Relaxed structures: C2/c Bi2Se3O10(110) on Fm-3m CaF2(111)

2 cells of Bi2Se3O10(110) on 10 of CaF2(111), with [001] along [10-1]; the film is strained by +1.8% and −4.4% in the plane and +2.4% along its normal. The learned potential PET-MAD placed the film on the substrate, for up to three pairs of terminations. DFT then relaxed up to 6 Å on each side of the interface, with the rest of the substrate held and the rest of the film rigid, and the same atoms of each slab alone.

The strained slab of C2/c Bi2Se3O10(110) alone (24 Bi, 120 O and 36 Se atoms), relaxed in r2SCAN+rVV10:
180
Lattice="-7.6747 0 0 -1.9187 -16.6163 0 0 0 33.6" pbc="T T F"
O -1.546 -10.485 6.708
O -4.424 -2.177 6.708
Se -2.496 -11.863 7.065
Se -5.374 -3.556 7.066
O -4.053 -11.346 7.198
O -6.932 -3.039 7.198
Se -6.19 -12.978 8.137
Se -1.393 -4.67 8.137
O -6.493 -11.268 8.192
O -1.697 -2.96 8.191
O -2.504 -14.487 8.42
O -5.382 -6.179 8.421
O -5.038 -15.569 8.559
O -7.687 -13.581 8.572
Bi -8.243 -9.918 8.636
O -7.915 -7.261 8.559
O -2.89 -5.273 8.572
Bi -3.447 -1.61 8.636
O -2.13 -11.716 8.83
O -5.008 -3.408 8.831
O -5.879 -8.798 9.04
O -1.083 -0.489 9.04
Se -3.521 -15.544 9.171
Se -6.398 -7.236 9.171
O -2.626 -8.849 9.326
O -5.504 -0.541 9.327
O -5.245 -12.935 9.589
O -8.123 -4.627 9.59
Bi -4.528 -10.797 9.729
Bi -7.406 -2.489 9.729
Bi -9.111 -13.339 10.29
Bi -4.314 -5.031 10.291
O -8.118 -11.265 10.667
O -3.321 -2.957 10.668
O -3.38 -15.087 10.763
O -6.258 -6.779 10.763
Se -7.262 -16.56 10.874
O -7.439 -14.924 10.946
Se -2.466 -8.252 10.873
O -2.643 -6.616 10.946
O -3.398 -12.034 11.398
O -8.6 -8.47 11.413
O -6.276 -3.726 11.398
O -3.803 -0.162 11.413
O -5.779 -10.654 11.65
O -0.982 -2.346 11.65
O -3.608 -9.024 11.737
O -6.486 -0.716 11.737
Bi -5.168 -14.242 12.234
Se -7.339 -10.947 12.179
Bi -8.046 -5.934 12.234
Se -2.542 -2.639 12.179
O -7.195 -12.64 12.674
O -2.399 -4.332 12.674
O -1.691 -14.563 13.133
Se -3.472 -11.467 13.06
O -4.569 -6.255 13.133
Se -6.35 -3.159 13.06
O -4.015 -15.759 13.374
O -6.893 -7.451 13.374
O -1.852 -11.676 13.464
O -4.73 -3.368 13.464
O -4.185 -12.866 13.71
O -7.063 -4.558 13.71
Se -2.396 -15.967 13.779
Se -5.274 -7.659 13.779
O -6.359 -14.8 14.145
O -1.562 -6.492 14.145
Bi -8.307 -13.164 14.583
Bi -3.51 -4.856 14.583
Se -6.237 -16.455 14.738
Se -1.44 -8.147 14.738
O -7.579 -10.699 15.027
O -2.783 -2.39 15.027
O -3.066 -8.313 15.14
O -5.944 -0.005 15.14
O -4.935 -10.271 15.351
O -7.813 -1.963 15.351
O -2.545 -15.488 15.483
O -5.423 -7.179 15.483
Se -6.29 -10.892 16.027
Se -1.493 -2.583 16.027
O -2.361 -12.423 16.101
O -5.239 -4.115 16.101
O -5.543 -16.147 16.273
O -6.238 -12.525 16.254
O -8.421 -7.838 16.273
O -1.442 -4.217 16.254
Bi -4.485 -14.18 16.574
Bi -7.363 -5.872 16.574
Bi -4.27 -8.374 17.028
Bi -7.148 -0.066 17.028
O -8.011 -14.715 17.323
O -3.214 -6.407 17.323
O -2.521 -10.034 17.354
O -5.399 -1.726 17.354
O -6.399 -10.126 17.488
O -1.603 -1.818 17.488
Se -2.464 -11.669 17.569
Se -5.342 -3.361 17.569
O -3.341 -15.384 18.121
O -6.219 -7.076 18.121
O -3.814 -12.293 18.255
O -6.692 -3.984 18.255
O -5.691 -14.236 18.46
O -0.894 -5.928 18.46
O -8.841 -11.858 18.556
O -4.044 -3.55 18.556
Se -7.316 -14.411 18.859
Se -2.519 -6.103 18.859
Bi -8.125 -9.391 19.018
Bi -3.328 -1.083 19.018
O -7.207 -16.073 19.437
O -2.41 -7.765 19.437
Se -3.483 -14.9 19.823
Se -6.361 -6.592 19.823
O -4.58 -9.688 19.896
O -7.458 -1.38 19.896
O -6.904 -10.884 20.137
O -2.107 -2.576 20.137
O -1.863 -15.109 20.227
O -4.742 -6.801 20.227
O -4.197 -16.299 20.473
Se -5.285 -11.092 20.542
O -7.074 -7.991 20.473
Se -0.489 -2.784 20.542
O -1.574 -9.925 20.908
O -4.452 -1.617 20.908
Se -1.422 -11.607 21.419
Bi -3.58 -8.325 21.369
Se -4.3 -3.299 21.419
Bi -6.458 -0.017 21.369
O -5.137 -13.551 21.857
O -2.983 -11.903 21.943
O -8.015 -5.243 21.857
O -5.861 -3.595 21.943
O -7.819 -14.077 22.201
O -5.374 -10.545 22.213
O -3.023 -5.769 22.201
O -0.577 -2.237 22.213
O -6.108 -15.958 22.628
O -1.312 -7.65 22.628
Se -6.278 -14.321 22.727
Se -1.482 -6.013 22.727
O -2.477 -15.809 22.858
O -8.325 -11.289 22.931
O -5.355 -7.501 22.858
O -3.528 -2.981 22.931
Bi -7.321 -9.23 23.32
Bi -2.524 -0.922 23.32
Bi -4.232 -11.781 23.87
Bi -7.11 -3.473 23.87
O -3.51 -9.64 24.007
O -6.388 -1.332 24.007
O -6.106 -13.733 24.277
O -1.31 -5.425 24.277
Se -2.356 -15.336 24.449
Se -5.234 -7.028 24.449
O -2.847 -13.76 24.543
O -5.725 -5.452 24.543
O -6.639 -10.858 24.783
O -1.843 -2.55 24.783
Bi -8.186 -12.668 24.956
O -1.073 -8.986 25.035
Bi -3.389 -4.359 24.956
O -3.951 -0.678 25.035
O -8.523 -15.317 25.091
O -3.726 -7.008 25.091
O -3.397 -16.359 25.204
O -6.275 -8.051 25.204
O -2.261 -11.316 25.402
O -5.139 -3.008 25.402
Se -2.568 -9.607 25.458
Se -5.446 -1.299 25.458
O -4.708 -11.227 26.414
O -7.587 -2.919 26.414
Se -6.272 -10.725 26.548
Se -1.476 -2.416 26.548
O -7.212 -12.113 26.901
O -2.416 -3.805 26.901
